Relaxed structures from a DFT study of the ligand transfer F* + Hhfac → hfac* + HF, which hands hfac to a top Al atom (originally bonded to 6 F) on α-AlF3(01-12) at its sixfold site

They can include metastable forms and reference structures, such as a clean host or a free molecule. Learned potentials proposed many of the starting structures, and made any amorphous part.

A slab (Al48C5F149HO2), relaxed in r2SCAN+rVV10 with the first 56 atoms held:
205
Lattice="13.872 0 0 0.5614 13.8607 0 0 0 30" pbc="T T F"
F 6.68 0.451 6
F 13.616 0.451 6.001
F 3.353 3.916 6
F 10.285 3.914 6.001
F 6.958 7.379 6.001
F 13.898 7.383 6
F 3.633 10.847 6
F 10.57 10.849 6
F 1.965 0.369 7.363
F 8.901 0.369 7.363
F 3.991 1.794 7.396
F 10.927 1.794 7.397
F 5.574 3.834 7.363
F 12.509 3.834 7.362
F 0.663 5.26 7.395
F 7.6 5.259 7.396
F 2.246 7.3 7.363
F 9.181 7.299 7.362
F 4.272 8.725 7.396
F 11.207 8.725 7.395
F 5.854 10.765 7.363
F 12.791 10.765 7.363
F 0.944 12.19 7.396
F 7.88 12.19 7.396
Al 0.153 0.141 7.579
Al 7.089 0.141 7.579
Al 3.762 3.606 7.579
Al 10.697 3.606 7.58
Al 0.434 7.072 7.579
Al 7.37 7.071 7.579
Al 4.042 10.536 7.579
Al 10.978 10.537 7.579
Al 3.605 0.18 7.966
Al 10.541 0.18 7.967
Al 0.277 3.646 7.966
Al 7.214 3.645 7.967
Al 3.886 7.111 7.966
Al 10.822 7.111 7.965
Al 0.559 10.576 7.966
Al 7.494 10.576 7.966
F 6.93 1.913 8.076
F 13.866 1.913 8.076
F 2.002 3.298 8.083
F 8.938 3.297 8.086
F 3.603 5.378 8.076
F 10.539 5.378 8.075
F 5.611 6.763 8.085
F 12.546 6.763 8.082
F 7.211 8.843 8.075
F 14.147 8.843 8.077
F 2.283 10.227 8.084
F 9.219 10.228 8.083
F 3.883 12.308 8.076
F 10.819 12.308 8.077
F 5.891 13.693 8.084
F 12.827 13.693 8.084
F 4.14 3.341 9.42
F 0.813 6.806 9.423
F 7.746 6.806 9.421
F 4.419 10.271 9.424
F 11.358 10.26 9.415
F 1.101 13.73 9.419
F 8.019 13.743 9.441
F 11.058 3.355 9.458
F 3.302 0.605 9.617
F 10.218 0.613 9.605
F 6.92 4.065 9.619
F 13.848 4.069 9.616
F 3.569 7.539 9.614
F 10.506 7.523 9.615
F 7.177 10.997 9.615
F 14.115 11.001 9.615
F 11.496 12.401 10.841
F 5.463 0.6 10.916
F 12.4 0.591 10.853
F 0.686 2.011 10.879
F 7.606 2.012 10.914
F 2.136 4.07 10.876
F 9.074 4.06 10.949
F 4.274 5.487 10.88
F 11.211 5.475 10.927
F 5.732 7.536 10.874
F 12.672 7.528 10.867
F 0.944 8.949 10.885
F 7.879 8.946 10.878
F 2.407 10.996 10.88
F 9.343 10.99 10.872
F 4.556 12.414 10.883
Al 0.277 0.278 11.132
Al 3.882 3.745 11.137
Al 0.548 7.205 11.139
Al 7.484 7.208 11.138
Al 4.16 10.675 11.139
Al 11.095 10.669 11.126
Al 7.216 0.273 11.178
Al 10.829 3.733 11.218
Al 10.685 0.269 11.313
Al 4.02 7.215 11.349
Al 10.957 7.207 11.349
Al 0.694 10.677 11.349
Al 7.63 10.671 11.349
Al 3.745 0.284 11.354
Al 0.425 3.742 11.355
Al 7.35 3.748 11.355
F 3.488 2.047 11.615
F 10.44 2.012 11.626
F 5.592 3.423 11.598
F 12.561 3.394 11.608
F 7.089 5.516 11.605
F 14.041 5.507 11.618
F 2.267 6.891 11.612
F 9.2 6.894 11.613
F 3.769 8.979 11.615
F 10.707 8.978 11.601
F 5.875 10.351 11.615
F 12.811 10.356 11.613
F 7.383 12.427 11.621
F 14.318 12.441 11.614
F 2.551 13.814 11.613
F 9.504 13.793 11.606
F 6.947 0.699 12.928
F 13.826 0.741 12.875
F 3.591 4.214 12.878
F 7.165 7.672 12.875
F 14.114 7.675 12.875
F 3.851 11.142 12.878
F 10.785 11.149 12.864
F 10.599 4.138 12.964
F 11.674 13.786 13.018
F 4.117 0.005 13.072
F 0.845 3.468 13.068
F 7.674 3.503 13.074
F 4.405 6.949 13.071
F 11.363 6.98 13.057
F 1.08 10.412 13.073
F 8.019 10.378 13.069
F 11.244 2.072 14.306
F 2.118 0.642 14.425
F 9.096 0.637 14.374
F 4.274 2.149 14.403
F 12.719 4.116 14.387
F 0.96 5.62 14.421
F 2.39 7.592 14.421
F 9.319 7.609 14.39
F 4.539 9.084 14.419
F 11.494 9.086 14.396
F 6.004 11.035 14.429
F 12.938 11.052 14.417
F 1.214 12.549 14.418
F 8.174 12.508 14.375
Al 0.379 0.426 14.519
Al 3.978 3.886 14.529
F 5.716 4.126 14.507
F 7.864 5.624 14.462
Al 0.647 7.351 14.524
Al 7.585 7.359 14.522
Al 4.258 10.82 14.526
Al 11.198 10.81 14.506
Al 7.339 0.383 14.618
Al 10.991 3.834 14.714
Al 10.85 0.386 14.773
Al 3.89 0.403 14.904
Al 0.561 3.873 14.913
Al 7.496 3.86 14.904
Al 4.15 7.337 14.91
Al 11.087 7.331 14.885
Al 0.831 10.797 14.911
Al 7.772 10.792 14.901
F 9.255 3.498 14.987
F 10.738 5.578 15.044
F 5.667 0.063 15.075
F 12.612 0.083 15.111
F 0.241 2.058 15.14
F 7.162 2.069 15.097
F 2.361 3.544 15.1
F 3.827 5.541 15.123
F 5.952 7.036 15.097
F 12.896 7.024 15.097
F 0.514 9.002 15.13
F 7.452 9.001 15.143
F 2.628 10.495 15.102
F 9.582 10.492 15.103
F 4.124 12.461 15.137
F 11.072 12.474 15.118
F 3.61 0.825 16.491
O 10.541 0.848 16.485
O 11.272 3.539 16.527
F 7.305 4.203 16.531
F 0.324 4.278 16.509
F 3.867 7.749 16.498
F 10.802 7.775 16.467
F 0.531 11.224 16.493
F 7.502 11.215 16.492
F 7.778 0.056 16.604
C 9.712 1.26 17.349
C 10.58 3.522 17.566
C 8.645 0.228 17.734
C 9.725 2.482 17.98
F 9.717 12.901 17.955
F 9.582 5.577 18.062
F 11.743 5.465 18.248
C 10.613 4.803 18.427
F 7.857 0.586 18.716
H 9.053 2.666 18.805
F 10.476 4.512 19.728

A slab (Al48C5F149HO2), relaxed in r2SCAN+rVV10 with the first 56 atoms held:
205
Lattice="13.872 0 0 0.5614 13.8607 0 0 0 30" pbc="T T F"
F 6.68 0.451 6
F 13.616 0.451 6.001
F 3.353 3.916 6
F 10.285 3.914 6.001
F 6.958 7.379 6.001
F 13.898 7.383 6
F 3.633 10.847 6
F 10.57 10.849 6
F 1.965 0.369 7.363
F 8.901 0.369 7.363
F 3.991 1.794 7.396
F 10.927 1.794 7.397
F 5.574 3.834 7.363
F 12.509 3.834 7.362
F 0.663 5.26 7.395
F 7.6 5.259 7.396
F 2.246 7.3 7.363
F 9.181 7.299 7.362
F 4.272 8.725 7.396
F 11.207 8.725 7.395
F 5.854 10.765 7.363
F 12.791 10.765 7.363
F 0.944 12.19 7.396
F 7.88 12.19 7.396
Al 0.153 0.141 7.579
Al 7.089 0.141 7.579
Al 3.762 3.606 7.579
Al 10.697 3.606 7.58
Al 0.434 7.072 7.579
Al 7.37 7.071 7.579
Al 4.042 10.536 7.579
Al 10.978 10.537 7.579
Al 3.605 0.18 7.966
Al 10.541 0.18 7.967
Al 0.277 3.646 7.966
Al 7.214 3.645 7.967
Al 3.886 7.111 7.966
Al 10.822 7.111 7.965
Al 0.559 10.576 7.966
Al 7.494 10.576 7.966
F 6.93 1.913 8.076
F 13.866 1.913 8.076
F 2.002 3.298 8.083
F 8.938 3.297 8.086
F 3.603 5.378 8.076
F 10.539 5.378 8.075
F 5.611 6.763 8.085
F 12.546 6.763 8.082
F 7.211 8.843 8.075
F 14.147 8.843 8.077
F 2.283 10.227 8.084
F 9.219 10.228 8.083
F 3.883 12.308 8.076
F 10.819 12.308 8.077
F 5.891 13.693 8.084
F 12.827 13.693 8.084
F 4.141 3.338 9.42
F 0.814 6.804 9.423
F 7.746 6.809 9.424
F 4.421 10.27 9.423
F 11.356 10.266 9.419
F 1.098 13.728 9.419
F 8.028 13.734 9.423
F 11.057 3.358 9.461
F 3.293 0.604 9.616
F 10.219 0.605 9.61
F 6.919 4.072 9.618
F 13.846 4.068 9.615
F 3.57 7.537 9.614
F 10.509 7.522 9.616
F 7.18 11.002 9.615
F 14.117 10.998 9.616
F 5.46 0.6 10.884
F 12.395 0.586 10.867
F 0.684 2.007 10.876
F 7.607 2.016 10.882
F 2.136 4.064 10.871
F 9.073 4.065 10.949
F 4.275 5.483 10.88
F 11.212 5.476 10.934
F 5.733 7.534 10.873
F 12.675 7.527 10.869
F 0.946 8.944 10.888
F 7.88 8.951 10.882
F 2.409 10.992 10.88
F 9.344 10.999 10.879
F 4.557 12.413 10.879
F 11.492 12.405 10.858
Al 0.276 0.274 11.131
Al 7.212 0.279 11.138
Al 3.883 3.743 11.136
Al 0.55 7.201 11.14
Al 7.486 7.21 11.141
Al 4.161 10.673 11.138
Al 11.096 10.67 11.134
Al 10.828 3.736 11.225
Al 3.745 0.281 11.349
Al 10.679 0.272 11.328
Al 4.023 7.212 11.349
Al 0.424 3.739 11.351
Al 7.353 3.75 11.356
Al 10.959 7.209 11.352
Al 0.695 10.672 11.35
Al 7.631 10.678 11.351
F 3.493 2.042 11.615
F 10.433 2.015 11.624
F 5.595 3.42 11.597
F 12.561 3.392 11.61
F 7.092 5.515 11.613
F 14.044 5.502 11.618
F 2.27 6.887 11.61
F 9.2 6.897 11.614
F 3.773 8.976 11.615
F 10.705 8.98 11.6
F 5.878 10.355 11.614
F 12.813 10.354 11.613
F 7.38 12.442 11.615
F 14.322 12.437 11.614
F 2.553 13.812 11.615
F 9.489 13.806 11.61
F 6.923 0.745 12.88
F 13.826 0.736 12.868
F 3.583 4.207 12.876
F 7.162 7.683 12.874
F 14.117 7.662 12.88
F 3.855 11.142 12.875
F 10.795 11.147 12.874
F 10.589 4.134 12.971
F 11.624 13.8 13.046
F 4.142 0.005 13.068
F 0.852 3.465 13.063
F 7.687 3.473 13.074
F 4.41 6.94 13.069
F 11.367 6.987 13.059
F 1.081 10.404 13.073
F 8.021 10.406 13.072
F 11.209 2.069 14.31
F 2.125 0.635 14.397
F 4.271 2.141 14.408
F 12.718 4.106 14.364
F 7.861 5.626 14.425
F 2.392 7.575 14.412
F 9.319 7.613 14.379
F 4.547 9.078 14.408
F 11.495 9.09 14.402
F 6.008 11.036 14.428
F 12.947 11.05 14.435
F 1.229 12.537 14.408
F 8.158 12.544 14.395
Al 0.388 0.409 14.505
Al 7.302 0.415 14.53
F 9.063 0.623 14.51
Al 3.981 3.881 14.527
F 5.718 4.106 14.458
F 0.951 5.611 14.461
Al 0.648 7.346 14.531
Al 7.586 7.36 14.521
Al 4.266 10.812 14.522
Al 11.205 10.814 14.52
Al 10.979 3.838 14.731
Al 10.844 0.393 14.831
Al 3.883 0.398 14.905
Al 0.555 3.855 14.898
Al 7.495 3.868 14.911
Al 4.156 7.331 14.909
Al 11.083 7.335 14.89
Al 0.842 10.789 14.913
Al 7.775 10.799 14.911
F 9.246 3.521 15.025
F 10.744 5.585 15.04
F 5.678 0.077 15.1
F 12.627 0.072 15.1
F 0.246 2.04 15.126
F 7.163 2.051 15.14
F 2.359 3.544 15.099
F 3.842 5.532 15.126
F 5.956 7.037 15.099
F 12.894 7.031 15.107
F 0.525 8.997 15.134
F 7.456 9.007 15.142
F 2.64 10.484 15.094
F 9.578 10.503 15.097
F 4.131 12.458 15.127
F 11.078 12.472 15.133
F 3.581 0.814 16.486
O 10.596 0.844 16.54
O 11.338 3.502 16.484
F 0.292 4.193 16.513
F 7.228 4.267 16.507
F 3.859 7.75 16.49
F 10.779 7.79 16.464
F 0.573 11.217 16.497
F 7.504 11.249 16.489
C 11.068 0.921 17.72
C 11.633 3.293 17.671
F 12.139 5.611 17.813
F 12.326 12.553 17.88
C 11.575 2.048 18.325
C 12.012 4.514 18.539
F 10.293 13.004 18.482
C 11.551 13.46 18.494
F 13.138 4.286 19.216
H 11.888 1.993 19.356
F 11.024 4.707 19.434
F 11.953 13.573 19.759

A slab (Al48C5F149HO2), relaxed in r2SCAN+rVV10 with the first 56 atoms held:
205
Lattice="13.872 0 0 0.5614 13.8607 0 0 0 30" pbc="T T F"
F 6.68 0.451 6
F 13.616 0.451 6.001
F 3.353 3.916 6
F 10.285 3.914 6.001
F 6.958 7.379 6.001
F 13.898 7.383 6
F 3.633 10.847 6
F 10.57 10.849 6
F 1.965 0.369 7.363
F 8.901 0.369 7.363
F 3.991 1.794 7.396
F 10.927 1.794 7.397
F 5.574 3.834 7.363
F 12.509 3.834 7.362
F 0.663 5.26 7.395
F 7.6 5.259 7.396
F 2.246 7.3 7.363
F 9.181 7.299 7.362
F 4.272 8.725 7.396
F 11.207 8.725 7.395
F 5.854 10.765 7.363
F 12.791 10.765 7.363
F 0.944 12.19 7.396
F 7.88 12.19 7.396
Al 0.153 0.141 7.579
Al 7.089 0.141 7.579
Al 3.762 3.606 7.579
Al 10.697 3.606 7.58
Al 0.434 7.072 7.579
Al 7.37 7.071 7.579
Al 4.042 10.536 7.579
Al 10.978 10.537 7.579
Al 3.605 0.18 7.966
Al 10.541 0.18 7.967
Al 0.277 3.646 7.966
Al 7.214 3.645 7.967
Al 3.886 7.111 7.966
Al 10.822 7.111 7.965
Al 0.559 10.576 7.966
Al 7.494 10.576 7.966
F 6.93 1.913 8.076
F 13.866 1.913 8.076
F 2.002 3.298 8.083
F 8.938 3.297 8.086
F 3.603 5.378 8.076
F 10.539 5.378 8.075
F 5.611 6.763 8.085
F 12.546 6.763 8.082
F 7.211 8.843 8.075
F 14.147 8.843 8.077
F 2.283 10.227 8.084
F 9.219 10.228 8.083
F 3.883 12.308 8.076
F 10.819 12.308 8.077
F 5.891 13.693 8.084
F 12.827 13.693 8.084
F 4.137 3.343 9.425
F 11.079 3.337 9.422
F 0.811 6.805 9.424
F 7.749 6.803 9.42
F 4.417 10.27 9.424
F 11.361 10.26 9.418
F 1.097 13.733 9.418
F 8.011 13.755 9.46
F 3.309 0.608 9.617
F 10.227 0.616 9.608
F 6.902 4.053 9.619
F 13.835 4.071 9.615
F 3.571 7.536 9.615
F 10.509 7.534 9.615
F 7.182 10.992 9.615
F 14.121 10.999 9.617
F 5.465 0.602 10.942
F 12.399 0.601 10.854
F 0.666 2.019 10.882
F 7.606 2.01 10.943
F 2.125 4.068 10.877
F 9.067 4.057 10.873
F 4.272 5.485 10.881
F 11.21 5.477 10.883
F 5.735 7.532 10.877
F 12.673 7.526 10.876
F 0.948 8.948 10.887
F 7.887 8.939 10.873
F 2.411 10.996 10.889
F 9.35 10.982 10.877
F 4.557 12.412 10.88
F 11.508 12.405 10.855
Al 0.274 0.278 11.133
Al 3.879 3.745 11.142
Al 10.815 3.736 11.137
Al 0.553 7.208 11.139
Al 7.488 7.205 11.136
Al 4.166 10.674 11.142
Al 11.101 10.67 11.129
Al 7.217 0.268 11.224
Al 10.686 0.274 11.324
Al 10.959 7.207 11.347
Al 3.745 0.284 11.354
Al 0.415 3.747 11.351
Al 7.35 3.743 11.357
Al 4.023 7.213 11.35
Al 0.698 10.678 11.353
Al 7.634 10.665 11.351
F 3.483 2.05 11.612
F 10.442 2.035 11.619
F 5.592 3.431 11.62
F 12.533 3.422 11.612
F 7.099 5.512 11.6
F 14.036 5.51 11.617
F 2.268 6.888 11.613
F 9.207 6.885 11.61
F 3.77 8.975 11.614
F 10.717 8.972 11.616
F 5.879 10.34 11.611
F 12.817 10.35 11.613
F 7.385 12.413 11.624
F 14.315 12.441 11.614
F 2.546 13.817 11.597
F 9.517 13.787 11.604
F 13.831 0.741 12.872
F 3.558 4.219 12.876
F 10.508 4.194 12.878
F 7.182 7.666 12.876
F 14.114 7.673 12.877
F 3.871 11.137 12.883
F 10.8 11.153 12.863
F 6.976 0.664 12.971
F 11.694 13.853 13.034
F 4.086 0.004 13.067
F 0.798 3.473 13.074
F 7.756 3.531 13.069
F 4.41 6.939 13.07
F 11.354 6.925 13.064
F 1.083 10.411 13.077
F 8.014 10.353 13.067
F 9.122 0.663 14.303
F 2.105 0.645 14.414
F 4.252 2.162 14.405
F 5.713 4.143 14.415
F 12.654 4.097 14.415
F 0.931 5.609 14.42
F 7.884 5.622 14.446
F 2.394 7.567 14.42
F 9.342 7.573 14.4
F 4.541 9.077 14.401
F 11.512 9.068 14.371
F 12.946 11.041 14.43
F 1.212 12.542 14.431
F 8.18 12.477 14.352
Al 0.373 0.419 14.52
F 11.206 2.142 14.475
Al 3.975 3.892 14.523
Al 10.912 3.894 14.528
Al 0.654 7.347 14.525
Al 7.594 7.353 14.525
Al 4.266 10.816 14.536
Al 11.212 10.799 14.501
F 6.013 11.02 14.492
Al 7.368 0.364 14.729
Al 10.809 0.384 14.818
Al 3.883 0.404 14.902
Al 0.549 3.862 14.914
Al 7.475 3.866 14.904
Al 4.163 7.335 14.91
Al 11.102 7.336 14.896
Al 0.842 10.791 14.921
Al 7.798 10.79 14.902
F 5.634 0.07 15.029
F 7.157 2.11 15.044
F 12.601 0.092 15.078
F 0.229 2.059 15.136
F 2.344 3.567 15.105
F 9.297 3.564 15.113
F 3.839 5.539 15.137
F 10.793 5.538 15.135
F 5.962 7.031 15.093
F 12.899 7.021 15.098
F 0.523 8.993 15.132
F 7.478 8.989 15.146
F 2.634 10.479 15.102
F 9.606 10.454 15.085
F 4.109 12.457 15.135
F 11.068 12.459 15.12
O 7.854 0.111 16.469
F 3.568 0.833 16.479
O 10.539 0.779 16.539
F 0.234 4.274 16.495
F 7.203 4.262 16.5
F 3.876 7.767 16.49
F 10.813 7.779 16.473
F 0.541 11.201 16.505
F 7.601 11.183 16.515
C 10.422 0.33 17.726
C 8.599 13.672 17.66
F 6.263 13.245 17.814
F 13.209 13.487 17.959
C 9.842 13.703 18.319
C 11.727 0.421 18.528
F 12.188 1.676 18.493
C 7.367 13.338 18.532
F 7.561 12.208 19.214
F 6.65 0.475 19.424
H 9.881 13.402 19.355
F 11.582 0.052 19.799
